Relaxed structures from a DFT study of interstitial H at the (101) twin boundary in MnP-type NiSi

They can include metastable forms and reference structures, such as a clean host or a free molecule. Learned potentials proposed many of the starting structures, and made any amorphous part.

A slab (HNi112Si112), relaxed in r2SCAN with the first 40 atoms held:
225
Lattice="6.6893 7.5588 0 -6.6893 7.5588 0 0 0 38.27" pbc="T T F"
Ni -0.835 4.032 16.086
Ni -0.835 11.591 16.086
Ni 2.51 3.987 16.232
Si -2.513 5.596 16.167
Si 0.843 5.596 16.166
Si 4.176 5.596 16.167
Ni 2.51 11.546 16.232
Si 0.843 13.155 16.166
Ni -5.717 7.916 16.297
Ni -2.641 7.917 16.297
Ni 0.972 7.916 16.297
Ni 4.048 7.916 16.297
Ni -2.233 2.606 17.647
Ni 0.563 2.605 17.648
Ni -2.233 10.165 17.647
Ni 0.563 10.163 17.648
Si -0.835 8.24 17.679
Si 5.854 8.24 17.679
Si -4.179 8.942 17.774
Si 2.51 8.942 17.774
Si -4.178 5.164 18.203
Si 2.511 5.164 18.203
Si -0.835 4.461 18.295
Ni -2.232 6.383 18.331
Ni 0.562 6.382 18.329
Ni 4.457 6.383 18.331
Si -0.835 12.02 18.295
Ni 0.562 13.941 18.329
Ni -2.638 4.144 19.686
Ni 0.971 4.143 19.681
Ni -2.638 11.704 19.686
Ni 0.971 11.702 19.681
Si 0.845 1.825 19.814
Ni -4.18 7.777 19.752
Ni 2.509 7.777 19.752
Si -2.514 9.383 19.81
Si 0.845 9.383 19.814
Si 4.175 9.383 19.81
Ni -0.833 7.823 19.89
Ni 5.856 7.823 19.89
H -0.831 12.142 5.321
Ni -0.836 3.483 6.487
Ni 2.504 3.473 6.499
Si -4.165 5.727 6.536
Si -0.832 5.724 6.538
Si 2.496 5.721 6.534
Ni 0.838 7.293 6.55
Ni -0.834 11.021 6.46
Ni 2.514 11.037 6.5
Si -0.837 13.289 6.53
Ni -5.851 7.266 6.564
Ni -2.501 7.295 6.55
Ni 4.175 7.264 6.564
Si -0.838 1.277 7.072
Si -4.188 8.826 7.102
Si -0.832 8.843 7.107
Si 2.518 8.83 7.099
Si -2.499 3.144 7.878
Si 0.828 3.143 7.877
Si -2.506 10.715 7.884
Si 0.835 10.716 7.885
Si -2.497 6.275 8.536
Si 0.831 6.274 8.535
Si 4.168 6.255 8.547
Si 0.849 13.814 8.546
Ni -4.164 4.718 8.746
Ni -0.834 4.718 8.746
Ni 2.494 4.715 8.746
Ni -0.836 12.278 8.733
Ni 0.822 0.964 8.781
Ni -2.5 8.54 8.791
Ni 0.833 8.54 8.791
Ni 4.194 8.523 8.782
Ni 5.853 6.907 10.146
Ni -2.5 3.205 10.174
Ni 0.828 3.204 10.174
Ni -4.17 6.919 10.151
Ni -0.834 6.92 10.16
Ni 2.499 6.919 10.152
Ni -2.514 10.767 10.177
Ni 0.842 10.768 10.177
Si -0.837 1.607 10.326
Si -4.189 9.179 10.299
Si -0.836 9.179 10.322
Si 2.517 9.18 10.302
Si -4.171 4.716 10.983
Si -0.834 4.712 10.987
Si 2.504 4.716 10.983
Si -0.834 12.266 10.979
Si -5.851 6.635 11.699
Si -2.502 6.635 11.709
Si 0.833 6.634 11.71
Si 4.18 6.635 11.7
Si 0.835 2.173 12.283
Si -2.507 9.732 12.283
Si 0.839 9.733 12.283
Si 4.185 9.731 12.284
Ni -4.179 8.155 12.446
Ni 2.509 8.156 12.447
Ni 5.856 8.146 12.486
Ni -0.833 8.157 12.489
Ni -2.512 11.986 12.545
Ni 0.845 11.988 12.545
Ni -2.51 4.428 12.554
Ni 0.843 4.428 12.555
Ni -0.836 2.786 13.85
Ni -0.836 10.345 13.848
Ni -4.181 10.382 13.854
Ni 2.509 10.383 13.854
Ni -5.859 6.641 13.972
Ni -2.505 6.642 13.977
Ni 0.833 6.642 13.978
Ni 4.187 6.641 13.972
Si -0.836 5.078 14.113
Si -0.836 12.634 14.109
Si -4.181 5.074 14.172
Si 2.511 5.073 14.172
Si -4.18 8.18 14.673
Si 2.51 8.18 14.673
Si -0.835 8.145 14.799
Si 5.854 8.144 14.797
Si 0.834 2.521 15.405
Si -2.506 10.081 15.405
Si 0.835 10.081 15.405
Si 4.184 10.08 15.405
Si -2.505 6.311 20.572
Si 0.833 6.308 20.57
Si 4.184 6.311 20.572
Si 0.834 13.866 20.57
Si -0.834 4.372 21.178
Si -0.834 11.931 21.178
Si 2.508 4.409 21.302
Si 2.508 11.967 21.302
Si -4.18 8.863 21.809
Si 2.51 8.864 21.809
Si -0.835 1.306 21.867
Si -0.835 8.865 21.867
Ni -2.504 2.87 22.01
Ni 0.832 2.871 22.004
Ni -2.504 10.429 22.01
Ni 0.832 10.43 22.004
Ni -4.183 6.613 22.123
Ni -0.834 6.578 22.128
Ni 2.506 6.614 22.123
Ni -0.834 14.137 22.128
Ni -5.846 8.219 23.443
Ni -2.513 8.218 23.439
Ni 0.844 8.219 23.443
Ni 4.177 8.218 23.439
Ni -0.828 4.378 23.49
Ni 2.505 4.379 23.531
Ni -0.828 11.937 23.49
Ni 2.505 11.938 23.531
Si -2.505 5.952 23.669
Si 0.837 5.967 23.692
Si 4.184 5.952 23.669
Si 0.837 13.526 23.692
Si -2.506 2.862 24.275
Si 0.834 2.863 24.274
Si -2.506 10.421 24.275
Si 0.834 10.421 24.274
Si -0.828 0.94 25.005
Si -4.186 8.505 25.011
Si -0.828 8.499 25.005
Si 2.504 8.505 25.01
Si -4.188 5.415 25.646
Si -0.829 5.407 25.632
Si 2.501 5.415 25.646
Si -0.829 12.966 25.632
Ni -0.837 3.152 25.838
Ni 2.509 3.156 25.844
Ni -5.855 6.99 25.839
Ni -2.508 6.996 25.758
Ni 0.834 6.99 25.839
Ni 4.182 6.996 25.758
Ni -0.837 10.711 25.838
Ni 2.509 10.715 25.844
Ni -2.505 4.743 27.178
Ni 4.184 4.743 27.178
Ni 0.837 4.796 27.214
Ni 0.837 12.355 27.214
Ni -4.194 8.475 27.277
Ni -0.821 8.475 27.276
Ni 2.496 8.474 27.277
Ni 5.869 8.474 27.276
Si 0.837 2.51 27.406
Si -2.508 10.059 27.444
Si 0.837 10.069 27.406
Si 4.182 10.059 27.443
Si -2.506 6.926 27.982
Si 4.183 6.926 27.981
Si -5.852 6.983 28.2
Si 0.837 6.983 28.2
Si -4.161 5.041 28.791
Si -0.853 5.041 28.792
Si 2.528 5.041 28.79
Si -0.852 12.599 28.791
Si -0.847 1.984 29.341
Si -4.171 9.542 29.348
Si -0.847 9.543 29.342
Si 2.519 9.542 29.346
Ni 0.837 3.507 29.45
Ni 0.837 11.066 29.45
Ni -2.509 3.545 29.617
Ni -2.509 11.104 29.617
Ni -3.93 7.234 29.694
Ni -1.085 7.235 29.694
Ni 2.76 7.234 29.693
Ni 5.604 7.235 29.694
Ni -0.412 5.073 30.997
Ni 2.089 5.075 30.995
Si -2.506 5.748 30.986
Si 4.183 5.748 30.986
Ni -0.413 12.632 30.996
Ni 2.089 12.633 30.995
Si -5.853 7.022 31.052
Si 0.837 7.022 31.052
Si -2.504 8.933 31.166
Si 4.185 8.93 31.166
Ni -0.339 1.408 31.416
Ni -4.668 8.959 31.427
Ni -0.339 8.966 31.418
Ni 2.021 8.961 31.425
Si 0.846 3.304 31.797
Si 0.843 10.863 31.798

A slab (HNi112Si112), relaxed in r2SCAN with the first 40 atoms held:
225
Lattice="6.6893 7.5588 0 -6.6893 7.5588 0 0 0 38.27" pbc="T T F"
Ni -0.835 4.032 16.086
Ni -0.835 11.591 16.086
Ni 2.51 3.987 16.232
Si -2.513 5.596 16.167
Si 0.843 5.596 16.166
Si 4.176 5.596 16.167
Ni 2.51 11.546 16.232
Si 0.843 13.155 16.166
Ni -5.717 7.916 16.297
Ni -2.641 7.917 16.297
Ni 0.972 7.916 16.297
Ni 4.048 7.916 16.297
Ni -2.233 2.606 17.647
Ni 0.563 2.605 17.648
Ni -2.233 10.165 17.647
Ni 0.563 10.163 17.648
Si -0.835 8.24 17.679
Si 5.854 8.24 17.679
Si -4.179 8.942 17.774
Si 2.51 8.942 17.774
Si -4.178 5.164 18.203
Si 2.511 5.164 18.203
Si -0.835 4.461 18.295
Ni -2.232 6.383 18.331
Ni 0.562 6.382 18.329
Ni 4.457 6.383 18.331
Si -0.835 12.02 18.295
Ni 0.562 13.941 18.329
Ni -2.638 4.144 19.686
Ni 0.971 4.143 19.681
Ni -2.638 11.704 19.686
Ni 0.971 11.702 19.681
Si 0.845 1.825 19.814
Ni -4.18 7.777 19.752
Ni 2.509 7.777 19.752
Si -2.514 9.383 19.81
Si 0.845 9.383 19.814
Si 4.175 9.383 19.81
Ni -0.833 7.823 19.89
Ni 5.856 7.823 19.89
H -2.507 11.314 5.645
Ni -0.835 3.469 6.487
Ni 2.749 3.517 6.477
Si -4.167 5.7 6.539
Si -0.847 5.706 6.541
Si 2.494 5.761 6.545
Ni -5.804 7.285 6.548
Ni -2.512 7.264 6.549
Ni 0.797 7.286 6.549
Ni 2.507 11.024 6.49
Ni -1.073 11.076 6.474
Si -0.817 13.322 6.544
Ni 4.18 7.319 6.566
Si -0.804 1.276 7.099
Si -4.136 8.847 7.093
Si -0.88 8.845 7.087
Si 2.478 8.835 7.11
Si 0.926 3.175 7.802
Si 0.746 10.73 7.804
Si -2.506 3.145 7.869
Si -2.505 10.659 8.055
Si -2.506 6.223 8.532
Si 0.832 6.281 8.54
Si 4.184 6.287 8.53
Si 0.842 13.84 8.54
Ni -0.803 4.698 8.73
Ni 2.521 4.735 8.75
Ni 2.478 12.257 8.73
Ni 0.867 0.991 8.769
Ni -2.502 8.492 8.828
Ni 0.797 8.549 8.772
Ni 4.187 8.546 8.784
Ni -0.843 12.293 8.751
Ni 0.854 3.209 10.15
Ni -4.17 6.909 10.148
Ni 2.503 6.928 10.142
Ni 5.86 6.926 10.148
Ni -2.508 3.206 10.161
Ni -0.845 6.907 10.154
Ni 0.817 10.767 10.152
Si -0.824 1.626 10.302
Si -4.18 9.173 10.323
Si -0.838 9.167 10.342
Si 2.496 9.19 10.287
Ni -2.508 10.781 10.26
Si -0.831 4.699 10.974
Si 2.502 4.732 10.992
Si -0.825 12.285 10.997
Si 2.508 12.264 10.969
Si -5.848 6.634 11.702
Si -2.505 6.628 11.709
Si 0.829 6.635 11.703
Si 4.184 6.65 11.701
Si 0.836 2.181 12.27
Si -2.506 9.724 12.325
Si 0.837 9.739 12.273
Si 4.185 9.73 12.273
Ni 2.505 8.159 12.438
Ni -2.512 4.424 12.544
Ni 0.84 4.431 12.55
Ni -0.829 8.15 12.495
Ni -4.185 8.151 12.451
Ni 5.861 8.157 12.479
Ni 0.85 11.989 12.55
Ni -2.512 11.997 12.556
Ni -0.837 2.787 13.845
Ni 2.501 2.825 13.859
Ni -0.827 10.346 13.854
Ni 2.51 10.382 13.851
Ni -5.855 6.643 13.975
Ni -2.504 6.642 13.976
Ni 0.83 6.643 13.975
Ni 4.186 6.643 13.971
Si -0.838 5.076 14.111
Si -0.833 12.637 14.112
Si -4.178 5.073 14.172
Si 2.507 5.075 14.173
Si -4.181 8.182 14.677
Si 2.51 8.18 14.669
Si -0.834 8.145 14.803
Si 5.854 8.145 14.792
Si 0.83 2.521 15.407
Si -2.506 10.082 15.404
Si 0.84 10.081 15.408
Si 4.184 10.079 15.402
Si -2.505 6.311 20.572
Si 0.833 6.307 20.57
Si 4.184 6.311 20.572
Si 0.833 13.866 20.57
Si -0.834 4.372 21.178
Si -0.834 11.931 21.178
Si 2.508 4.408 21.302
Si 2.508 11.967 21.302
Si -4.18 8.862 21.81
Si 2.51 8.862 21.81
Si -0.836 1.305 21.868
Si -0.836 8.864 21.868
Ni -2.504 2.869 22.01
Ni 0.832 2.87 22.005
Ni -2.504 10.428 22.01
Ni 0.832 10.429 22.004
Ni -4.183 6.612 22.123
Ni -0.834 6.577 22.129
Ni 2.506 6.612 22.124
Ni -0.834 14.136 22.129
Ni -5.846 8.217 23.443
Ni -2.513 8.216 23.439
Ni 0.844 8.217 23.443
Ni 4.176 8.215 23.439
Ni -0.829 4.376 23.49
Ni 2.505 4.376 23.531
Ni -0.829 11.935 23.49
Ni 2.505 11.935 23.531
Si -2.505 5.949 23.669
Si 4.184 5.949 23.669
Si 0.836 5.965 23.692
Si 0.837 13.524 23.692
Si -2.506 2.859 24.276
Si 0.834 2.86 24.274
Si -2.506 10.418 24.276
Si 0.834 10.419 24.274
Si -0.829 0.938 25.005
Si -4.186 8.502 25.011
Si -0.828 8.497 25.005
Si 2.503 8.502 25.011
Si -4.188 5.413 25.646
Si -0.83 5.404 25.632
Si 2.501 5.412 25.646
Si -0.83 12.963 25.632
Ni -0.836 3.149 25.838
Ni 2.508 3.153 25.844
Ni -5.855 6.987 25.838
Ni -2.508 6.993 25.758
Ni 0.834 6.987 25.838
Ni 4.181 6.993 25.758
Ni -0.836 10.709 25.838
Ni 2.509 10.712 25.844
Ni -2.505 4.739 27.179
Ni 4.184 4.739 27.178
Ni 0.837 4.793 27.215
Ni 0.837 12.352 27.214
Ni -4.193 8.471 27.277
Ni -0.821 8.471 27.275
Ni 2.495 8.471 27.277
Ni 5.868 8.471 27.275
Si 0.837 2.506 27.407
Si -2.508 10.056 27.443
Si 0.837 10.066 27.407
Si 4.181 10.055 27.443
Si -2.506 6.923 27.982
Si 4.183 6.923 27.981
Si -5.852 6.979 28.199
Si 0.837 6.979 28.199
Si -4.162 5.037 28.791
Si -0.852 5.037 28.792
Si 2.527 5.037 28.79
Si -0.852 12.596 28.791
Si -0.848 1.981 29.34
Si -4.17 9.539 29.348
Si -0.847 9.54 29.34
Si 2.518 9.538 29.349
Ni 0.837 11.062 29.45
Ni 0.837 3.502 29.451
Ni -2.509 3.541 29.617
Ni -2.508 11.101 29.617
Ni -3.929 7.231 29.694
Ni -1.085 7.232 29.694
Ni 2.76 7.23 29.694
Ni 5.604 7.232 29.694
Ni -0.411 5.07 30.997
Ni 2.09 5.072 30.994
Si -2.505 5.745 30.987
Si 4.184 5.745 30.989
Ni -0.412 12.628 30.996
Ni 2.09 12.632 30.995
Si -5.853 7.019 31.051
Si 0.837 7.019 31.052
Si -2.503 8.927 31.166
Si 4.186 8.925 31.166
Ni -0.337 1.407 31.415
Ni -4.667 8.955 31.427
Ni -0.337 8.966 31.414
Ni 2.023 8.954 31.429
Si 0.849 3.301 31.799
Si 0.85 10.86 31.798

A slab (HNi112Si112), relaxed in r2SCAN with the first 40 atoms held:
225
Lattice="6.6893 7.5588 0 -6.6893 7.5588 0 0 0 38.27" pbc="T T F"
Ni -0.835 4.032 16.086
Ni -0.835 11.591 16.086
Ni 2.51 3.987 16.232
Si -2.513 5.596 16.167
Si 0.843 5.596 16.166
Si 4.176 5.596 16.167
Ni 2.51 11.546 16.232
Si 0.843 13.155 16.166
Ni -5.717 7.916 16.297
Ni -2.641 7.917 16.297
Ni 0.972 7.916 16.297
Ni 4.048 7.916 16.297
Ni -2.233 2.606 17.647
Ni 0.563 2.605 17.648
Ni -2.233 10.165 17.647
Ni 0.563 10.163 17.648
Si -0.835 8.24 17.679
Si 5.854 8.24 17.679
Si -4.179 8.942 17.774
Si 2.51 8.942 17.774
Si -4.178 5.164 18.203
Si 2.511 5.164 18.203
Si -0.835 4.461 18.295
Ni -2.232 6.383 18.331
Ni 0.562 6.382 18.329
Ni 4.457 6.383 18.331
Si -0.835 12.02 18.295
Ni 0.562 13.941 18.329
Ni -2.638 4.144 19.686
Ni 0.971 4.143 19.681
Ni -2.638 11.704 19.686
Ni 0.971 11.702 19.681
Si 0.845 1.825 19.814
Ni -4.18 7.777 19.752
Ni 2.509 7.777 19.752
Si -2.514 9.383 19.81
Si 0.845 9.383 19.814
Si 4.175 9.383 19.81
Ni -0.833 7.823 19.89
Ni 5.856 7.823 19.89
Ni -0.836 3.483 6.493
Ni 2.509 3.48 6.497
Si -4.181 5.72 6.548
Si 2.511 5.721 6.549
Ni -5.85 7.279 6.548
Ni -2.513 7.28 6.549
Ni 0.842 7.279 6.548
Ni 4.18 7.279 6.549
Ni -0.836 11.039 6.493
Ni 2.509 11.039 6.497
Si -0.836 5.726 6.551
Si -0.835 13.281 6.55
Si -0.836 1.274 7.085
Si -4.182 8.832 7.095
Si -0.836 8.83 7.087
Si 2.51 8.832 7.095
Si -2.506 3.148 7.88
Si 0.835 3.147 7.88
Si -2.506 10.706 7.88
Si 0.835 10.705 7.88
Si -2.507 6.268 8.539
Si 0.837 6.268 8.538
Si 4.184 6.268 8.539
Si 0.836 13.826 8.539
Ni -0.835 4.717 8.748
Ni 2.51 4.717 8.748
Ni -0.835 12.274 8.749
Ni 2.509 12.275 8.748
Ni 0.83 0.974 8.788
Ni -2.503 8.533 8.789
Ni 0.832 8.533 8.789
Ni 4.188 8.533 8.788
Ni -4.181 6.922 10.15
Ni 2.51 6.922 10.15
Ni -2.508 3.211 10.178
Ni 0.835 3.211 10.178
Ni -0.835 6.919 10.156
Ni 5.854 6.919 10.156
Ni -2.508 10.769 10.178
Ni 0.836 10.769 10.178
Si -0.837 1.619 10.32
Si -4.182 9.183 10.304
Si -0.837 9.177 10.319
Si 2.509 9.183 10.303
Si -0.834 4.714 10.988
Si 2.511 4.719 10.983
Si -0.834 12.272 10.988
Si 2.511 12.278 10.983
Si -5.854 6.637 11.705
Si -2.505 6.638 11.705
Si 0.835 6.638 11.704
Si 4.184 6.638 11.705
Si 0.837 2.176 12.283
Si -2.505 9.734 12.283
Si 0.837 9.734 12.283
Si 4.184 9.734 12.283
Ni -4.18 8.157 12.446
Ni 2.51 8.157 12.445
Ni -0.834 8.155 12.487
Ni 5.856 8.156 12.488
Ni -2.512 4.43 12.551
Ni 0.845 4.431 12.551
Ni -2.512 11.989 12.551
Ni 0.845 11.99 12.551
Ni -0.836 2.787 13.849
Ni -0.836 10.346 13.848
Ni -4.18 10.383 13.854
Ni 2.509 10.383 13.854
Ni -5.858 6.643 13.975
Ni -2.504 6.643 13.975
Ni 0.832 6.643 13.975
Ni 4.186 6.643 13.975
Si -0.836 5.077 14.112
Si -0.836 12.636 14.112
Si -4.18 5.074 14.173
Si 2.51 5.074 14.173
Si -4.18 8.181 14.674
Si 2.51 8.181 14.674
Si -0.835 8.145 14.798
Si 5.854 8.145 14.798
Si 0.835 2.522 15.406
Si -2.506 10.081 15.405
Si 0.834 10.081 15.406
Si 4.183 10.08 15.405
Si -2.504 6.31 20.571
Si 0.833 6.307 20.569
Si 4.185 6.31 20.572
Si 0.834 13.867 20.569
Si -0.834 4.37 21.177
Si -0.833 11.931 21.178
Si 2.508 4.407 21.301
Si 2.508 11.967 21.302
Si -4.179 8.862 21.812
Si 2.508 8.862 21.811
Si -0.835 1.305 21.869
Si -0.834 8.863 21.869
Ni -2.505 2.868 22.009
Ni 0.832 2.869 22.009
Ni -2.503 10.427 22.009
Ni 0.832 10.428 22.008
Ni -4.182 6.613 22.122
Ni -0.834 6.576 22.126
Ni 2.505 6.612 22.12
Ni -0.832 14.136 22.127
Ni -5.844 8.219 23.448
Ni -2.508 8.215 23.44
Ni 0.841 8.217 23.447
Ni 4.174 8.216 23.437
Ni -0.83 4.372 23.487
Ni 2.506 4.374 23.527
Ni -0.827 11.934 23.488
Ni 2.506 11.935 23.529
Si -2.505 5.95 23.667
Si 4.184 5.95 23.664
Si 0.834 5.963 23.685
Si 0.839 13.524 23.688
Si -2.51 2.858 24.275
Si 0.835 2.861 24.28
Si -2.501 10.419 24.274
Si 0.833 10.42 24.279
Si -4.178 8.5 25.017
Si -0.83 8.498 25.02
Si 2.503 8.499 25.018
Si 5.856 8.492 25.01
Si -4.185 5.41 25.642
Si -0.835 5.397 25.625
Si 2.505 5.412 25.631
Si -0.827 12.963 25.627
Ni -0.842 3.144 25.838
Ni 2.519 3.149 25.841
Ni -5.852 6.99 25.834
Ni -2.503 6.988 25.766
Ni 0.827 6.987 25.831
Ni 4.181 6.989 25.757
Ni -0.839 10.709 25.843
Ni 2.508 10.707 25.846
Ni -2.514 4.738 27.184
Ni 4.182 4.739 27.173
Ni 0.848 4.785 27.174
Ni 0.841 12.351 27.199
Ni -4.178 8.48 27.284
Ni -0.823 8.49 27.3
Ni 2.491 8.486 27.285
Ni 5.861 8.481 27.282
Si 0.841 2.495 27.392
Si 0.833 10.07 27.418
Si -2.501 10.064 27.468
Si 4.179 10.054 27.45
Si -2.504 6.937 27.989
Si 4.172 6.936 27.982
Si -5.857 6.987 28.18
Si 0.824 6.981 28.183
Si -0.82 5.04 28.73
Si -4.178 5.048 28.794
Si 2.515 5.049 28.753
Si -0.85 12.61 28.75
Si -0.835 1.978 29.405
Ni 0.849 3.512 29.393
Si -4.167 9.532 29.402
Si -0.847 9.541 29.442
Si 2.52 9.548 29.4
Ni 0.835 11.094 29.426
Ni -2.487 3.596 29.578
Ni -3.992 7.207 29.64
Ni 2.688 7.221 29.633
Ni 5.641 7.223 29.641
Ni -2.515 11.149 29.611
Ni -1.05 7.205 29.681
Ni -0.436 5.026 30.948
Si -2.543 5.727 30.853
Si 4.155 5.839 30.915
Ni 2.085 5.046 30.968
Si -5.881 6.993 31.017
Si 0.836 6.976 31.047
Ni -0.468 12.606 30.962
Ni 2.044 12.598 31.069
Si 4.167 9.528 31.342
Si -2.524 9.471 31.359
Ni -0.413 1.321 31.495
Ni -0.412 8.843 31.523
Ni -4.641 8.866 31.473
Ni 2.046 8.894 31.469
Si 0.844 3.188 31.683
Si 0.767 10.741 31.705
H -3.506 5.398 32.176

A slab (HNi112Si112), relaxed in r2SCAN with the first 40 atoms held:
225
Lattice="6.6893 7.5588 0 -6.6893 7.5588 0 0 0 38.27" pbc="T T F"
Ni -0.835 4.032 16.086
Ni -0.835 11.591 16.086
Ni 2.51 3.987 16.232
Si -2.513 5.596 16.167
Si 0.843 5.596 16.166
Si 4.176 5.596 16.167
Ni 2.51 11.546 16.232
Si 0.843 13.155 16.166
Ni -5.717 7.916 16.297
Ni -2.641 7.917 16.297
Ni 0.972 7.916 16.297
Ni 4.048 7.916 16.297
Ni -2.233 2.606 17.647
Ni 0.563 2.605 17.648
Ni -2.233 10.165 17.647
Ni 0.563 10.163 17.648
Si -0.835 8.24 17.679
Si 5.854 8.24 17.679
Si -4.179 8.942 17.774
Si 2.51 8.942 17.774
Si -4.178 5.164 18.203
Si 2.511 5.164 18.203
Si -0.835 4.461 18.295
Ni -2.232 6.383 18.331
Ni 0.562 6.382 18.329
Ni 4.457 6.383 18.331
Si -0.835 12.02 18.295
Ni 0.562 13.941 18.329
Ni -2.638 4.144 19.686
Ni 0.971 4.143 19.681
Ni -2.638 11.704 19.686
Ni 0.971 11.702 19.681
Si 0.845 1.825 19.814
Ni -4.18 7.777 19.752
Ni 2.509 7.777 19.752
Si -2.514 9.383 19.81
Si 0.845 9.383 19.814
Si 4.175 9.383 19.81
Ni -0.833 7.823 19.89
Ni 5.856 7.823 19.89
Ni -0.835 3.482 6.493
Ni 2.509 3.48 6.497
Si -4.18 5.72 6.549
Si 2.51 5.721 6.549
Ni -5.849 7.279 6.549
Ni -2.511 7.279 6.548
Ni 0.841 7.279 6.549
Ni 4.179 7.279 6.548
Ni -0.835 11.04 6.493
Ni 2.509 11.039 6.497
Si -0.835 5.725 6.551
Si -0.835 13.283 6.551
Si -0.836 1.273 7.085
Si -4.181 8.832 7.094
Si -0.836 8.832 7.086
Si 2.509 8.832 7.094
Si -2.506 3.148 7.88
Si 0.835 3.147 7.88
Si -2.506 10.707 7.88
Si 0.835 10.706 7.881
Si -2.506 6.268 8.539
Si 0.837 6.268 8.539
Si 4.183 6.268 8.539
Si 0.837 13.826 8.539
Ni -0.835 4.716 8.749
Ni 2.51 4.717 8.748
Ni -0.835 12.275 8.749
Ni 2.51 12.275 8.748
Ni 0.831 0.974 8.789
Ni -2.503 8.533 8.788
Ni 0.832 8.533 8.789
Ni 4.187 8.533 8.788
Ni -4.18 6.922 10.15
Ni 2.51 6.922 10.15
Ni -2.508 3.211 10.177
Ni 0.836 3.211 10.178
Ni -0.836 6.919 10.156
Ni 5.854 6.919 10.156
Ni -2.508 10.769 10.177
Ni 0.836 10.769 10.178
Si -0.837 1.619 10.32
Si -4.181 9.183 10.303
Si -0.837 9.178 10.32
Si 2.509 9.183 10.303
Si -0.834 4.713 10.988
Si 2.511 4.719 10.983
Si -0.834 12.272 10.988
Si 2.511 12.278 10.983
Si -5.854 6.637 11.704
Si -2.505 6.638 11.705
Si 0.835 6.637 11.704
Si 4.184 6.638 11.705
Si 0.837 2.176 12.283
Si -2.505 9.734 12.283
Si 0.837 9.735 12.283
Si 4.184 9.734 12.283
Ni -4.18 8.157 12.445
Ni 2.51 8.157 12.445
Ni -0.833 8.155 12.488
Ni 5.856 8.155 12.488
Ni -2.512 4.43 12.55
Ni 0.845 4.431 12.551
Ni -2.512 11.989 12.55
Ni 0.845 11.99 12.551
Ni -0.836 2.787 13.848
Ni -0.836 10.346 13.848
Ni -4.18 10.383 13.854
Ni 2.509 10.383 13.854
Ni -5.858 6.643 13.975
Ni -2.504 6.643 13.975
Ni 0.832 6.643 13.975
Ni 4.185 6.643 13.975
Si -0.836 5.077 14.112
Si -0.836 12.636 14.112
Si -4.18 5.074 14.173
Si 2.51 5.074 14.173
Si -4.18 8.181 14.673
Si 2.51 8.181 14.673
Si -0.835 8.145 14.798
Si 5.854 8.145 14.798
Si 0.834 2.522 15.405
Si -2.506 10.081 15.405
Si 0.834 10.081 15.405
Si 4.183 10.08 15.405
Si -2.504 6.311 20.572
Si 0.834 6.307 20.569
Si 4.184 6.311 20.572
Si 0.833 13.867 20.57
Si -0.833 4.372 21.179
Si -0.834 11.931 21.179
Si 2.508 4.408 21.303
Si 2.508 11.969 21.302
Si -4.18 8.864 21.809
Si 2.51 8.863 21.809
Si -0.837 1.306 21.867
Si -0.834 8.865 21.868
Ni -2.504 2.87 22.008
Ni 0.831 2.871 22.005
Ni -2.503 10.428 22.009
Ni 0.832 10.43 22.004
Ni -4.183 6.614 22.123
Ni -0.831 6.577 22.13
Ni 2.506 6.613 22.124
Ni -0.835 14.136 22.129
Ni -5.848 8.219 23.442
Ni -2.512 8.216 23.438
Ni 0.847 8.219 23.444
Ni 4.174 8.216 23.438
Ni -0.828 4.378 23.491
Ni 2.505 4.376 23.533
Ni -0.829 11.936 23.49
Ni 2.505 11.938 23.53
Si -2.505 5.951 23.667
Si 0.839 5.967 23.695
Si 4.183 5.951 23.671
Si 0.836 13.526 23.69
Si -2.509 2.86 24.272
Si 0.835 2.861 24.274
Si -2.505 10.419 24.274
Si 0.837 10.421 24.272
Si -4.187 8.502 25.007
Si -0.825 8.498 25
Si 2.505 8.505 25.015
Si 5.858 8.497 25.001
Si -4.189 5.416 25.644
Si -0.827 5.408 25.632
Si -0.83 12.965 25.633
Si 2.502 5.411 25.651
Ni -0.843 3.153 25.834
Ni 2.512 3.151 25.846
Ni -5.858 6.988 25.837
Ni -2.507 6.997 25.757
Ni 0.84 6.988 25.844
Ni 4.179 6.993 25.761
Ni -0.833 10.711 25.834
Ni 2.511 10.715 25.846
Ni -2.504 4.746 27.178
Ni 4.188 4.737 27.182
Ni 0.833 4.798 27.223
Ni 0.835 12.354 27.218
Ni -4.193 8.47 27.275
Ni -0.811 8.472 27.268
Ni 2.5 8.473 27.287
Ni 5.858 8.471 27.268
Si 0.821 2.51 27.39
Si -2.501 10.052 27.436
Si 0.849 10.069 27.405
Si 4.175 10.062 27.445
Si -2.495 6.926 27.977
Si 4.189 6.918 27.986
Si -5.856 6.981 28.195
Si 0.844 6.983 28.207
Si -4.16 5.045 28.784
Si 2.531 5.027 28.795
Si -0.858 5.051 28.797
Si -0.85 12.591 28.805
Si -0.861 1.976 29.326
Si -0.827 9.547 29.304
Si -4.209 9.565 29.304
Ni 0.812 3.506 29.45
Si 2.53 9.532 29.379
Ni 0.845 11.06 29.458
Ni -2.505 3.549 29.618
Ni -2.508 11.076 29.623
Ni -3.919 7.246 29.687
Ni 2.772 7.218 29.702
Ni 5.614 7.228 29.701
Ni -1.086 7.254 29.71
Ni -0.394 5.079 31.002
Ni 2.108 5.07 30.998
Si -2.482 5.734 31.006
Si 4.21 5.72 30.98
Si -5.84 7.037 31.048
Si -2.475 8.892 31.039
Ni -0.375 12.621 31.009
Ni 2.118 12.663 30.985
Si 0.834 7.026 31.054
Si 4.215 8.922 31.184
Ni -0.306 1.434 31.397
Ni -4.632 8.986 31.386
Ni -0.303 9.037 31.432
Ni 2.06 8.902 31.465
Si 0.87 3.319 31.813
Si 1.01 10.861 31.793
H -1.552 9.264 32.382
